Relaxed structures: P4/nmm SnO(001) on Pnma Cd2GeAs4(001)

4 cells of SnO(001) on 1 of Cd2GeAs4(001), with [010] along [100]; the film is strained by −2.3% and −4.8% in the plane and +3.0% along its normal. The learned potential PET-MAD placed the film on the substrate, for up to three pairs of terminations. DFT then relaxed up to 6 Å on each side of the interface, with the rest of the substrate held and the rest of the film rigid, and the same atoms of each slab alone.

The interface (32 As, 16 Cd, 8 Ge, 40 O and 40 Sn atoms), relaxed in r2SCAN+rVV10:
136
Lattice="7.2303 0 0 0 7.4164 0 0 0 64" pbc="T T F"
As 0.278 3.783 7.761
As 0.272 7.347 7.758
Cd 2.626 0.001 8.894
Cd 2.626 3.703 8.904
Ge 6.765 1.857 9.066
As 6.484 5.564 9.105
As 4.38 1.853 9.639
As 2.921 5.564 10.81
As 0.808 1.851 11.185
Ge 0.538 5.564 11.217
Cd 4.308 0.211 11.839
Cd 4.314 3.505 11.837
As 6.898 0.083 12.414
As 6.901 3.625 12.412
As 3.29 0.098 14.292
As 3.29 3.61 14.292
Cd 0.666 0.19 14.865
Cd 0.666 3.518 14.865
As 4.443 1.854 15.539
Ge 4.191 5.562 15.468
As 6.555 5.562 16.007
As 0.675 1.854 17.033
As 2.787 5.562 17.502
Ge 3.039 1.854 17.573
Cd 6.564 3.898 18.176
Cd 6.564 7.226 18.176
As 3.94 3.806 18.748
As 3.94 7.318 18.748
As 0.325 3.806 20.657
As 0.325 7.318 20.657
Cd 2.949 3.898 21.23
Cd 2.949 7.226 21.23
Ge 6.654 1.854 21.833
As 6.402 5.562 21.904
As 4.29 1.854 22.372
As 2.94 5.562 23.398
As 0.828 1.854 23.867
Ge 0.576 5.562 23.938
Cd 4.281 0.19 24.541
Cd 4.281 3.518 24.541
As 6.905 0.098 25.113
As 6.905 3.61 25.113
As 3.275 0.098 27.003
As 3.275 3.608 27.003
Cd 0.668 0.265 27.588
Cd 0.668 3.442 27.588
As 4.434 1.853 28.23
Ge 4.177 5.561 28.181
As 6.566 5.561 28.599
As 0.725 1.853 29.851
Ge 3.118 1.853 30.305
As 2.831 5.561 30.258
Cd 6.358 3.826 30.659
Cd 6.358 7.297 30.659
As 3.898 3.776 31.582
As 3.898 7.347 31.582
Sn 1.883 1.852 33.894
Sn 5.597 1.851 33.916
Sn 1.873 5.56 33.895
Sn 5.631 5.559 33.926
O 3.753 5.56 35.018
O 3.747 1.851 35.06
O 1.915 3.708 35.083
O 5.575 3.705 35.067
O 1.916 7.412 35.084
O 5.576 7.413 35.067
O 0.121 1.851 35.215
O 0.126 5.559 35.265
Sn 3.741 3.714 36.237
Sn 3.742 7.406 36.238
Sn 0.134 0.006 36.353
Sn 0.134 3.697 36.353
Sn 1.936 1.852 38.958
Sn 5.551 1.852 38.958
Sn 1.936 5.56 38.958
Sn 5.551 5.56 38.958
O 1.937 3.706 40.127
O 5.553 3.706 40.127
O 1.937 7.414 40.127
O 5.553 7.414 40.127
O 0.128 1.853 40.177
O 3.743 1.853 40.177
O 0.128 5.561 40.177
O 3.743 5.561 40.177
Sn 0.13 3.706 41.35
Sn 3.745 3.706 41.35
Sn 0.13 7.414 41.35
Sn 3.745 7.414 41.35
Sn 1.936 1.852 43.873
Sn 5.551 1.852 43.873
Sn 1.936 5.56 43.873
Sn 5.551 5.56 43.873
O 1.937 3.706 45.041
O 5.553 3.706 45.041
O 1.937 7.414 45.041
O 5.553 7.414 45.041
O 0.128 1.853 45.092
O 3.743 1.853 45.092
O 0.128 5.561 45.092
O 3.743 5.561 45.092
Sn 0.13 3.706 46.264
Sn 3.745 3.706 46.264
Sn 0.13 7.414 46.264
Sn 3.745 7.414 46.264
Sn 1.936 1.852 48.788
Sn 5.551 1.852 48.788
Sn 1.936 5.56 48.788
Sn 5.551 5.56 48.788
O 0.128 1.853 50.007
O 3.743 1.853 50.007
O 1.937 3.706 49.956
O 5.553 3.706 49.956
O 0.128 5.561 50.007
O 3.743 5.561 50.007
O 1.937 7.414 49.956
O 5.553 7.414 49.956
Sn 0.13 3.706 51.179
Sn 3.745 3.706 51.179
Sn 0.13 7.414 51.179
Sn 3.745 7.414 51.179
Sn 1.931 1.857 53.852
Sn 5.546 1.857 53.852
Sn 1.931 5.565 53.852
Sn 5.546 5.565 53.852
O 1.928 0.002 55.018
O 5.544 0.002 55.018
O 1.928 3.711 55.018
O 5.544 3.711 55.018
O 0.121 1.857 55.071
O 3.736 1.857 55.071
O 0.121 5.566 55.071
O 3.736 5.566 55.071
Sn 0.121 0.002 56.255
Sn 3.736 0.002 56.255
Sn 0.121 3.711 56.255
Sn 3.736 3.711 56.255

The strained slab of P4/nmm SnO(001) alone (40 O and 40 Sn atoms), relaxed in r2SCAN+rVV10:
80
Lattice="7.2303 0 0 0 7.4164 0 0 0 35.84" pbc="T T F"
Sn 1.939 1.85 6.758
Sn 5.554 1.849 6.758
Sn 1.939 5.558 6.758
Sn 5.554 5.558 6.758
O 1.939 3.704 7.931
O 5.554 3.703 7.931
O 1.939 7.412 7.931
O 5.554 7.412 7.931
O 0.131 1.849 7.988
O 3.746 1.849 7.988
O 0.131 5.558 7.988
O 3.747 5.558 7.988
Sn 0.131 3.704 9.157
Sn 3.746 3.704 9.157
Sn 0.132 7.412 9.158
Sn 3.747 7.412 9.157
Sn 1.943 1.847 11.854
Sn 5.558 1.847 11.854
Sn 1.943 5.555 11.854
Sn 5.558 5.555 11.854
O 1.945 3.701 13.022
O 5.56 3.701 13.022
O 1.945 7.409 13.022
O 5.56 7.409 13.022
O 0.135 1.848 13.073
O 3.75 1.848 13.073
O 0.135 5.556 13.073
O 3.75 5.556 13.073
Sn 0.137 3.701 14.245
Sn 3.752 3.701 14.245
Sn 0.137 7.409 14.245
Sn 3.752 7.409 14.245
Sn 1.943 1.847 16.768
Sn 5.558 1.847 16.768
Sn 1.943 5.555 16.768
Sn 5.558 5.555 16.768
O 1.945 3.701 17.937
O 5.56 3.701 17.937
O 1.945 7.409 17.937
O 5.56 7.409 17.937
O 0.135 1.848 17.988
O 3.75 1.848 17.988
O 0.135 5.556 17.988
O 3.75 5.556 17.988
Sn 0.137 3.701 19.16
Sn 3.752 3.701 19.16
Sn 0.137 7.409 19.16
Sn 3.752 7.409 19.16
Sn 1.943 1.847 21.683
Sn 5.558 1.847 21.683
Sn 1.943 5.555 21.683
Sn 5.558 5.555 21.683
O 0.135 1.848 22.902
O 3.75 1.848 22.902
O 1.945 3.701 22.852
O 5.56 3.701 22.852
O 0.135 5.556 22.902
O 3.75 5.556 22.902
O 1.945 7.409 22.852
O 5.56 7.409 22.852
Sn 0.137 3.701 24.075
Sn 3.752 3.701 24.075
Sn 0.137 7.409 24.075
Sn 3.752 7.409 24.075
Sn 1.939 1.852 26.748
Sn 5.554 1.852 26.748
Sn 1.939 5.56 26.748
Sn 5.554 5.56 26.748
O 1.936 3.706 27.914
O 5.551 3.706 27.914
O 1.936 7.414 27.914
O 5.551 7.414 27.914
O 0.129 1.853 27.967
O 3.744 1.853 27.967
O 0.129 5.561 27.967
O 3.744 5.561 27.967
Sn 0.129 3.706 29.151
Sn 3.744 3.706 29.151
Sn 0.129 7.414 29.151
Sn 3.744 7.414 29.151
